Relaxed structures from a DFT study of Hf(NMe2)4 adsorbed on amorphous Si2N2O with 1.7 NH2, 3.4 OH and 3.4 NH per nm²

They can include metastable forms and reference structures, such as a clean host or a free molecule. Learned potentials proposed many of the starting structures, and made any amorphous part.

A slab (C8H48HfN42O18Si35), relaxed in r2SCAN+rVV10 with the first 43 atoms held:
152
Lattice="10.922 0 0 0.0679 10.7905 0 0 0 36" pbc="T T F"
H 0.708 9.594 5
H 10.115 7.177 5.79
N 0.896 10.101 5.853
H 7.609 5.787 5.981
H 4.85 7.588 6.139
H 3.106 3.447 6.18
H 0.412 4.178 6.151
H 6.426 8.573 6.28
H 3.903 5.499 6.486
H 7.761 3.693 6.649
O 9.733 1.228 6.785
H 4.053 0.94 6.923
N 7.094 8.241 6.956
Si 10.594 10.637 6.956
N 2.712 3.195 7.079
Si 4.576 6.609 7.206
Si 7.427 6.565 7.23
Si 10.137 7.73 7.165
N 9.49 9.339 7.226
N 7.232 0.273 7.261
Si 1.631 9.395 7.302
H 3.095 9.39 7.338
N 7.762 3.068 7.436
Si 1.142 3.917 7.402
H 6.286 0.528 7.525
Si 8.35 1.5 7.583
N 0.922 7.84 7.628
Si 3.59 1.934 7.909
Si 7.85 9.495 7.861
N 6.018 6.035 8.082
N 8.939 6.819 8.06
N 0.775 10.541 8.269
N 3.588 7.161 8.469
O 0.424 2.97 8.571
N 1.164 5.246 8.554
Si 1.85 6.815 8.665
O 4.874 2.335 8.835
O 2.588 1.441 9.069
Si 8.107 3.356 9.133
N 8.503 1.684 9.304
N 9.365 4.446 9.44
Si 9.002 6.091 9.548
Si 0.161 4.258 9.594
Si 1.454 0.441 9.61
N 7.659 9.662 9.611
Si 6.163 5.467 9.729
N 6.69 3.83 9.951
Si 3.827 7.17 10.185
Si 7.773 0.539 10.263
Si 5.572 2.567 10.284
O 10.325 6.606 10.319
N 2.093 7.248 10.349
O 2.436 10.029 10.273
N 7.524 6.309 10.39
O 4.797 5.893 10.498
N 0.422 1.038 10.886
N 6.272 1.114 10.974
O 4.374 8.377 11.123
Si 1.791 8.773 11.066
N 0.122 9.108 11.086
O 4.596 3.375 11.271
N 0.416 4.036 11.32
Si 7.954 9.206 11.315
N 8.793 10.723 11.548
Si 10.41 7.646 11.578
Si 10.463 10.615 11.703
Si 0.824 2.428 11.853
Si 8.003 6.404 12.035
N 8.809 7.915 11.989
N 2.449 2.241 12.285
Si 5.907 0.167 12.438
N 6.611 9.321 12.389
Si 3.682 3.374 12.572
Si 3.971 8.976 12.639
Si 10.735 5.076 12.727
N 2.298 8.671 12.718
N 4.295 10.677 12.719
N 8.976 5.152 12.773
N 0.335 6.768 12.761
O 3.197 4.823 13.081
O 10.88 2.158 13.234
N 6.847 6.433 13.277
O 10.723 10.466 13.337
Si 3.233 1.128 13.368
O 6.569 0.939 13.733
Si 6.416 8.076 13.663
N 4.374 2.409 13.836
O 6.805 3.659 13.777
Si 1.413 7.661 13.802
N 4.752 8.182 13.913
Si 7.66 5.032 13.972
N 0.63 4.551 14.138
Si 0.321 0.921 14.232
Si 6.021 2.349 14.353
Si 2.266 4.998 14.44
H 4.216 7.442 14.365
N 2.012 0.677 14.454
H 0.059 9.219 14.538
H 0.341 3.679 14.55
N 2.364 6.654 14.793
O 7.34 8.472 14.959
O 0.629 8.565 14.992
H 7.51 9.417 15.039
H 2.243 0.027 15.211
H 3.403 3.366 15.371
O 10.467 1.121 15.614
N 7.98 5.213 15.624
O 2.841 4.101 15.673
H 2.132 6.836 15.795
H 8.337 6.1 15.946
N 6.293 2.312 16.033
H 4.708 10.114 15.981
H 8.372 4.439 16.142
H 10.507 0.416 16.341
H 9.344 8.759 16.342
H 10.5 6.62 16.478
H 5.995 1.516 16.576
H 6.183 3.167 16.558
H 3.37 1.385 16.675
H 4.223 8.576 16.669
H 8.468 10.256 16.694
H 0.51 5.174 16.843
C 4.243 9.651 16.865
C 9.145 9.498 17.118
N 2.909 10.168 17.105
C 0.218 6.158 17.233
C 2.878 0.789 17.455
N 1.376 6.995 17.495
H 1.869 1.196 17.565
Hf 1.259 9.059 17.563
N 10.375 10.122 17.581
H 4.906 9.832 17.726
H 2.725 5.41 17.861
H 8.599 9 17.933
H 10.543 5.98 18.143
H 9.381 1.133 18.186
C 2.34 6.315 18.349
H 3.423 0.958 18.395
C 10.006 0.331 18.602
H 3.19 6.968 18.567
H 10.922 0.776 18.991
H 1.896 6.019 19.311
H 9.53 10.678 19.447
N 1.56 9.185 19.565
H 3.49 9.973 19.715
H 10.594 8.271 19.779
C 0.523 8.598 20.39
C 2.696 9.585 20.354
H 0.886 7.72 20.943
H 3.109 8.739 20.927
H 0.135 9.314 21.13
H 2.435 10.366 21.085

A slab (C8H48HfN42O18Si35), relaxed in r2SCAN+rVV10 with the first 43 atoms held:
152
Lattice="10.922 0 0 0.0679 10.7905 0 0 0 36" pbc="T T F"
H 0.708 9.594 5
H 10.115 7.177 5.79
N 0.896 10.101 5.853
H 7.609 5.787 5.981
H 4.85 7.588 6.139
H 3.106 3.447 6.18
H 0.412 4.178 6.151
H 6.426 8.573 6.28
H 3.903 5.499 6.486
H 7.761 3.693 6.649
O 9.733 1.228 6.785
H 4.053 0.94 6.923
N 7.094 8.241 6.956
Si 10.594 10.637 6.956
N 2.712 3.195 7.079
Si 4.576 6.609 7.206
Si 7.427 6.565 7.23
Si 10.137 7.73 7.165
N 9.49 9.339 7.226
N 7.232 0.273 7.261
Si 1.631 9.395 7.302
H 3.095 9.39 7.338
N 7.762 3.068 7.436
Si 1.142 3.917 7.402
H 6.286 0.528 7.525
Si 8.35 1.5 7.583
N 0.922 7.84 7.628
Si 3.59 1.934 7.909
Si 7.85 9.495 7.861
N 6.018 6.035 8.082
N 8.939 6.819 8.06
N 0.775 10.541 8.269
N 3.588 7.161 8.469
O 0.424 2.97 8.571
N 1.164 5.246 8.554
Si 1.85 6.815 8.665
O 4.874 2.335 8.835
O 2.588 1.441 9.069
Si 8.107 3.356 9.133
N 8.503 1.684 9.304
N 9.365 4.446 9.44
Si 9.002 6.091 9.548
Si 0.161 4.258 9.594
Si 1.463 0.435 9.608
N 7.652 9.657 9.61
Si 6.162 5.465 9.729
N 6.686 3.828 9.955
Si 3.837 7.17 10.187
Si 7.765 0.536 10.251
Si 5.566 2.563 10.293
O 10.341 6.602 10.287
N 2.106 7.251 10.348
O 2.46 10.033 10.269
N 7.518 6.316 10.389
O 4.792 5.879 10.497
N 0.438 1.037 10.885
N 6.263 1.102 10.96
O 4.4 8.364 11.139
Si 1.821 8.778 11.069
N 0.149 9.106 11.068
O 4.604 3.35 11.321
N 0.428 4.008 11.32
Si 7.959 9.215 11.323
Si 10.431 7.642 11.543
N 8.804 10.731 11.528
Si 10.469 10.608 11.673
Si 0.843 2.406 11.871
Si 8 6.434 12.031
N 8.835 7.922 11.963
N 2.458 2.211 12.346
N 6.638 9.338 12.421
Si 5.928 0.179 12.452
Si 3.687 3.352 12.626
N 8.976 5.147 12.711
Si 10.734 5.071 12.68
N 0.363 6.736 12.696
N 2.33 8.658 12.718
Si 4.01 8.958 12.666
N 4.318 10.672 12.769
O 3.159 4.789 13.135
O 10.912 2.133 13.269
N 6.913 6.478 13.337
O 10.727 10.455 13.299
Si 3.25 1.109 13.436
O 6.616 1.027 13.675
O 6.731 3.759 13.846
Si 1.389 7.654 13.766
Si 6.487 8.144 13.762
N 4.37 2.406 13.915
Si 7.714 5.045 13.942
N 4.795 8.19 13.957
N 0.545 4.573 14.149
Si 0.331 0.854 14.23
Si 6.037 2.372 14.382
H 4.285 7.418 14.378
N 2.013 0.653 14.533
H 0.294 3.656 14.486
Si 2.192 4.973 14.471
H 10.791 9.071 14.503
N 2.33 6.639 14.789
O 0.528 8.475 14.887
O 7.389 8.644 14.991
H 2.274 10.706 15.202
H 3.288 3.337 15.458
N 8.398 5.066 15.545
H 9.344 5.447 15.488
H 9.517 0.829 15.614
O 10.474 0.941 15.649
O 2.673 4.045 15.714
H 4.923 5.225 15.689
H 2.184 6.894 15.76
H 7.64 8.109 15.83
H 8.517 4.106 15.876
N 6.444 2.288 16.027
H 5.946 6.571 16.201
H 6.275 1.44 16.546
H 6.329 3.114 16.611
C 5.244 5.806 16.565
H 10.115 7.355 16.784
H 4.358 6.338 16.942
H 9.647 9.037 16.886
H 10.844 3.42 17.114
H 10.837 5.187 17.242
N 8.097 7.661 17.34
C 9.501 8.055 17.358
H 7.358 9.63 17.546
N 5.865 4.997 17.598
H 4.414 3.45 17.759
C 10.604 4.262 17.781
Hf 7.765 5.651 17.959
H 6.245 8.363 18.07
C 7.3 8.655 18.053
N 9.224 4.241 18.218
H 9.054 2.128 18.302
C 4.916 4.218 18.363
H 9.907 8.122 18.38
H 0.38 4.202 18.63
H 4.122 4.854 18.782
C 8.914 3.019 18.933
H 7.632 8.789 19.092
H 5.424 3.725 19.195
H 7.875 3.028 19.278
H 5.52 6.669 19.743
H 9.552 2.894 19.822
N 7.493 5.969 19.965
C 6.269 6.507 20.522
H 9.391 5.345 20.606
C 8.465 5.751 21.017
H 6.436 7.469 21.03
H 5.832 5.824 21.267
H 8.706 6.686 21.545
H 8.088 5.046 21.775

A slab (C8H48HfN42O18Si35), relaxed in r2SCAN+rVV10 with the first 43 atoms held:
152
Lattice="10.922 0 0 0.0679 10.7905 0 0 0 36" pbc="T T F"
H 0.708 9.594 5
H 10.115 7.177 5.79
N 0.896 10.101 5.853
H 7.609 5.787 5.981
H 4.85 7.588 6.139
H 3.106 3.447 6.18
H 0.412 4.178 6.151
H 6.426 8.573 6.28
H 3.903 5.499 6.486
H 7.761 3.693 6.649
O 9.733 1.228 6.785
H 4.053 0.94 6.923
N 7.094 8.241 6.956
Si 10.594 10.637 6.956
N 2.712 3.195 7.079
Si 4.576 6.609 7.206
Si 7.427 6.565 7.23
Si 10.137 7.73 7.165
N 9.49 9.339 7.226
N 7.232 0.273 7.261
Si 1.631 9.395 7.302
H 3.095 9.39 7.338
N 7.762 3.068 7.436
Si 1.142 3.917 7.402
H 6.286 0.528 7.525
Si 8.35 1.5 7.583
N 0.922 7.84 7.628
Si 3.59 1.934 7.909
Si 7.85 9.495 7.861
N 6.018 6.035 8.082
N 8.939 6.819 8.06
N 0.775 10.541 8.269
N 3.588 7.161 8.469
O 0.424 2.97 8.571
N 1.164 5.246 8.554
Si 1.85 6.815 8.665
O 4.874 2.335 8.835
O 2.588 1.441 9.069
Si 8.107 3.356 9.133
N 8.503 1.684 9.304
N 9.365 4.446 9.44
Si 9.002 6.091 9.548
Si 0.161 4.258 9.594
Si 1.458 0.44 9.607
N 7.65 9.655 9.612
Si 6.162 5.466 9.729
N 6.686 3.828 9.954
Si 7.763 0.535 10.25
Si 3.834 7.178 10.188
Si 5.57 2.562 10.288
O 10.337 6.601 10.296
N 2.103 7.255 10.348
O 2.45 10.035 10.269
N 7.522 6.31 10.386
O 4.795 5.89 10.498
N 0.429 1.039 10.884
N 6.265 1.104 10.96
O 4.389 8.38 11.137
Si 1.804 8.781 11.065
N 0.133 9.104 11.062
O 4.602 3.35 11.306
N 0.416 4.016 11.325
Si 7.955 9.213 11.327
N 8.796 10.731 11.531
Si 10.422 7.64 11.552
Si 10.461 10.608 11.67
Si 0.826 2.412 11.87
Si 7.996 6.418 12.03
N 8.823 7.916 11.972
N 2.446 2.225 12.331
N 6.637 9.347 12.433
Si 5.931 0.194 12.458
Si 3.674 3.368 12.599
Si 10.737 5.075 12.706
N 0.361 6.744 12.71
N 2.306 8.688 12.717
Si 3.984 8.989 12.654
N 8.976 5.157 12.755
N 4.315 10.697 12.759
O 3.171 4.815 13.1
O 10.901 2.135 13.271
N 6.859 6.456 13.28
O 10.714 10.452 13.296
Si 3.238 1.127 13.424
O 6.611 1.054 13.678
Si 6.442 8.104 13.713
Si 1.374 7.68 13.781
N 4.338 2.438 13.912
O 6.712 3.756 13.888
N 4.767 8.217 13.943
Si 7.692 5.052 13.977
N 0.604 4.566 14.147
Si 0.324 0.851 14.224
Si 5.995 2.376 14.407
Si 2.232 5.021 14.448
H 4.236 7.46 14.369
N 2.006 0.653 14.511
H 0.335 3.669 14.52
H 10.767 9.077 14.536
N 2.358 6.676 14.766
O 0.506 8.48 14.911
O 7.347 8.527 15.01
H 2.278 10.715 15.187
H 3.447 3.387 15.313
H 7.702 7.78 15.507
N 8.264 5.25 15.559
H 9.552 0.814 15.669
O 10.508 0.921 15.662
O 2.851 4.09 15.665
H 9.226 5.527 15.694
H 2.356 6.924 15.751
H 5.459 6.449 15.854
N 6.229 2.208 16.083
H 7.968 4.601 16.275
H 6.462 1.275 16.394
H 10.42 3.842 16.528
H 5.524 2.602 16.713
H 5.515 4.89 16.681
H 2.561 1.753 16.842
C 5.381 5.965 16.839
H 10.659 6.499 16.897
H 3.988 8.286 16.962
H 4.013 0.852 17.287
H 0.648 2.85 17.414
H 6.239 6.32 17.433
C 0.063 3.774 17.47
N 4.123 6.235 17.494
C 3.268 1.58 17.656
N 0.91 4.919 17.703
C 0.174 6.151 17.847
C 3.992 7.631 17.849
Hf 2.91 4.678 18.031
N 3.888 2.821 18.077
H 0.831 6.952 18.198
H 10.247 3.642 18.278
H 3.068 7.8 18.406
H 2.724 1.082 18.476
H 4.827 7.967 18.484
H 10.277 6.055 18.577
H 5.599 1.874 18.899
C 4.802 2.58 19.183
H 5.289 3.507 19.496
N 2.839 5.18 20.018
H 4.295 2.158 20.064
H 4.825 5.862 20.097
H 0.834 4.651 20.341
C 3.978 5.675 20.762
C 1.701 5.009 20.898
H 3.744 6.62 21.275
H 1.423 5.956 21.387
H 4.307 4.965 21.537
H 1.91 4.287 21.703

A slab (C8H48HfN42O18Si35), relaxed in r2SCAN+rVV10 with the first 43 atoms held:
152
Lattice="10.922 0 0 0.0679 10.7905 0 0 0 36" pbc="T T F"
H 0.708 9.594 5
H 10.115 7.177 5.79
N 0.896 10.101 5.853
H 7.609 5.787 5.981
H 4.85 7.588 6.139
H 3.106 3.447 6.18
H 0.412 4.178 6.151
H 6.426 8.573 6.28
H 3.903 5.499 6.486
H 7.761 3.693 6.649
O 9.733 1.228 6.785
H 4.053 0.94 6.923
N 7.094 8.241 6.956
Si 10.594 10.637 6.956
N 2.712 3.195 7.079
Si 4.576 6.609 7.206
Si 7.427 6.565 7.23
Si 10.137 7.73 7.165
N 9.49 9.339 7.226
N 7.232 0.273 7.261
Si 1.631 9.395 7.302
H 3.095 9.39 7.338
N 7.762 3.068 7.436
Si 1.142 3.917 7.402
H 6.286 0.528 7.525
Si 8.35 1.5 7.583
N 0.922 7.84 7.628
Si 3.59 1.934 7.909
Si 7.85 9.495 7.861
N 6.018 6.035 8.082
N 8.939 6.819 8.06
N 0.775 10.541 8.269
N 3.588 7.161 8.469
O 0.424 2.97 8.571
N 1.164 5.246 8.554
Si 1.85 6.815 8.665
O 4.874 2.335 8.835
O 2.588 1.441 9.069
Si 8.107 3.356 9.133
N 8.503 1.684 9.304
N 9.365 4.446 9.44
Si 9.002 6.091 9.548
Si 0.161 4.258 9.594
Si 1.455 0.441 9.608
N 7.655 9.657 9.616
Si 6.16 5.465 9.728
N 6.688 3.828 9.953
Si 3.83 7.178 10.187
Si 7.768 0.536 10.258
Si 5.573 2.56 10.286
O 10.327 6.604 10.316
N 2.096 7.253 10.349
O 2.439 10.033 10.273
N 7.521 6.309 10.382
O 4.796 5.895 10.499
N 0.423 1.04 10.881
N 6.267 1.104 10.968
O 4.378 8.389 11.124
Si 1.792 8.778 11.067
N 0.122 9.11 11.077
O 4.605 3.36 11.29
N 0.426 4.032 11.319
Si 7.95 9.212 11.333
N 8.792 10.73 11.546
Si 10.411 7.649 11.572
Si 10.46 10.616 11.691
Si 0.831 2.423 11.851
Si 7.995 6.409 12.023
N 8.81 7.914 11.985
N 2.45 2.226 12.302
N 6.626 9.332 12.435
Si 5.921 0.18 12.458
Si 3.677 3.368 12.581
Si 3.973 8.984 12.645
Si 10.748 5.082 12.711
N 8.983 5.152 12.748
N 0.34 6.771 12.75
N 2.296 8.688 12.719
N 4.307 10.688 12.753
O 3.176 4.819 13.067
O 10.883 2.155 13.233
N 6.854 6.427 13.27
O 10.722 10.467 13.325
Si 3.232 1.129 13.408
O 6.601 1.021 13.697
Si 6.412 8.069 13.698
Si 1.41 7.671 13.803
N 4.357 2.426 13.875
O 6.737 3.747 13.92
N 4.745 8.173 13.908
Si 7.712 5.048 13.969
N 0.612 4.57 14.148
Si 0.337 0.903 14.214
Si 6.001 2.365 14.391
Si 2.26 5.012 14.436
H 4.198 7.441 14.361
N 2.006 0.697 14.502
H 0.355 3.666 14.512
H 10.913 9.163 14.624
N 2.37 6.662 14.781
O 7.255 8.447 15.046
O 0.615 8.523 15.004
H 2.21 0.103 15.322
H 3.383 3.359 15.329
N 8.319 5.289 15.544
H 7.684 7.689 15.463
H 9.318 5.446 15.605
H 9.569 0.957 15.672
O 10.527 1.042 15.651
O 2.847 4.105 15.656
H 2.178 6.856 15.798
H 4.51 10.466 15.847
N 6.285 2.199 16.067
H 8.029 4.654 16.275
H 6.184 1.274 16.461
H 4.199 8.868 16.493
H 8.748 9.872 16.53
H 9.524 8.295 16.55
H 5.897 2.88 16.704
C 4.152 9.931 16.743
H 3.07 1.61 16.797
H 0.885 5.076 17.032
H 10.657 6.424 17.025
N 2.811 10.328 17.119
C 9.216 9.126 17.19
C 0.607 6.011 17.539
N 1.692 6.977 17.535
H 4.881 10.126 17.547
C 2.699 0.921 17.567
H 3.276 5.584 17.705
Hf 1.336 9.014 17.717
H 1.672 1.222 17.792
H 8.422 8.761 17.861
N 10.339 9.659 17.92
H 9.484 0.822 18.151
C 2.865 6.459 18.226
H 3.652 7.219 18.272
H 3.309 1.071 18.47
H 0.299 5.745 18.562
C 9.942 10.775 18.75
H 10.721 0.351 19.333
H 2.633 6.164 19.259
H 3.766 9.883 19.523
H 9.149 10.483 19.457
N 1.796 9.179 19.694
H 10.848 8.407 20.266
C 3.07 9.525 20.282
C 0.891 8.667 20.706
H 3.536 8.661 20.783
H 2.964 10.314 21.044
H 1.294 7.77 21.2
H 0.709 9.413 21.495

A slab (H24N38O18Si35), relaxed in r2SCAN+rVV10 with the first 43 atoms held:
115
Lattice="10.922 0 0 0.0679 10.7905 0 0 0 29" pbc="T T F"
H 0.708 9.594 5
H 10.115 7.177 5.79
N 0.896 10.101 5.853
H 7.609 5.787 5.981
H 4.85 7.588 6.139
H 3.106 3.447 6.18
H 0.412 4.178 6.151
H 6.426 8.573 6.28
H 3.903 5.499 6.486
H 7.761 3.693 6.649
O 9.733 1.228 6.785
H 4.053 0.94 6.923
N 7.094 8.241 6.956
Si 10.594 10.637 6.956
N 2.712 3.195 7.079
Si 4.576 6.609 7.206
Si 7.427 6.565 7.23
Si 10.137 7.73 7.165
N 9.49 9.339 7.226
N 7.232 0.273 7.261
Si 1.631 9.395 7.302
H 3.095 9.39 7.338
N 7.762 3.068 7.436
Si 1.142 3.917 7.402
H 6.286 0.528 7.525
Si 8.35 1.5 7.583
N 0.922 7.84 7.628
Si 3.59 1.934 7.909
Si 7.85 9.495 7.861
N 6.018 6.035 8.082
N 8.939 6.819 8.06
N 0.775 10.541 8.269
N 3.588 7.161 8.469
O 0.424 2.97 8.571
N 1.164 5.246 8.554
Si 1.85 6.815 8.665
O 4.874 2.335 8.835
O 2.588 1.441 9.069
Si 8.107 3.356 9.133
N 8.503 1.684 9.304
N 9.365 4.446 9.44
Si 9.002 6.091 9.548
Si 0.161 4.258 9.594
Si 1.458 0.439 9.61
N 7.65 9.661 9.608
Si 6.164 5.468 9.729
N 6.688 3.83 9.952
Si 3.832 7.17 10.187
Si 7.766 0.539 10.256
Si 5.568 2.57 10.286
O 10.336 6.606 10.293
N 2.102 7.252 10.348
O 2.45 10.032 10.27
N 7.523 6.311 10.392
O 4.796 5.886 10.496
N 0.432 1.038 10.892
N 6.27 1.117 10.972
O 4.391 8.364 11.141
Si 1.807 8.777 11.068
N 0.137 9.107 11.074
O 4.588 3.368 11.282
N 0.411 4.018 11.326
Si 7.958 9.209 11.312
N 8.797 10.726 11.533
Si 10.423 7.64 11.554
Si 10.463 10.609 11.682
Si 0.828 2.418 11.872
Si 8.004 6.417 12.037
N 8.824 7.919 11.971
N 2.45 2.236 12.322
Si 5.919 0.178 12.442
N 6.626 9.336 12.399
Si 3.682 3.376 12.59
Si 10.732 5.075 12.717
N 0.358 6.745 12.712
N 2.313 8.671 12.719
Si 3.989 8.971 12.655
N 4.306 10.68 12.73
N 8.974 5.159 12.764
O 3.186 4.821 13.102
O 10.916 2.133 13.279
N 6.868 6.466 13.297
O 10.706 10.456 13.314
Si 3.252 1.127 13.39
O 6.587 0.972 13.722
Si 6.452 8.113 13.698
O 6.777 3.702 13.785
Si 1.381 7.665 13.78
N 4.376 2.416 13.859
Si 7.672 5.052 13.981
N 4.781 8.223 13.959
N 0.61 4.564 14.145
Si 0.344 0.85 14.224
Si 6.029 2.37 14.357
H 4.262 7.469 14.403
N 2.035 0.633 14.491
H 0.322 3.682 14.537
Si 2.246 4.999 14.457
H 10.78 9.066 14.558
N 2.357 6.665 14.783
O 0.541 8.487 14.92
O 7.41 8.51 14.967
H 7.577 9.452 15.072
H 2.295 10.599 15.052
H 3.39 3.383 15.412
O 10.461 0.908 15.631
N 8.042 5.195 15.62
O 2.805 4.105 15.697
H 2.201 6.897 15.758
H 8.548 6.006 15.944
N 6.322 2.321 16.033
H 8.269 4.365 16.148
H 0.051 1.099 16.418
H 6.155 1.472 16.55
H 6.104 3.131 16.592

The free adsorbate (C8H24HfN4), relaxed in r2SCAN+rVV10:
37
C8H24HfN4
Hf -0.022 0.034 0.009
C 1.554 0.901 2.633
N 0.481 0.197 1.969
C -0.323 -0.575 2.896
H 1.171 1.61 3.382
H 2.228 0.209 3.161
H 2.145 1.461 1.907
H 0.277 -1.324 3.435
H -1.116 -1.116 2.366
H -0.808 0.063 3.649
C 2.623 0.255 -1.577
N 1.439 0.931 -1.089
C 1.373 2.3 -1.555
H 3.542 0.753 -1.234
H 2.652 -0.779 -1.224
H 2.657 0.231 -2.677
H 0.465 2.788 -1.192
H 1.371 2.358 -2.654
H 2.232 2.89 -1.203
C 0.828 -2.89 0.084
N -0.134 -1.953 -0.454
C -1.12 -2.614 -1.278
H 1.545 -2.38 0.737
H 1.401 -3.394 -0.71
H 0.342 -3.676 0.683
H -1.848 -1.896 -1.665
H -0.66 -3.122 -2.139
H -1.678 -3.378 -0.714
C -2.166 1.076 -1.733
N -1.793 0.963 -0.337
C -2.766 1.565 0.543
H -1.395 0.634 -2.379
H -3.112 0.559 -1.953
H -2.282 2.125 -2.043
H -2.45 1.467 1.583
H -2.898 2.637 0.332
H -3.755 1.093 0.442
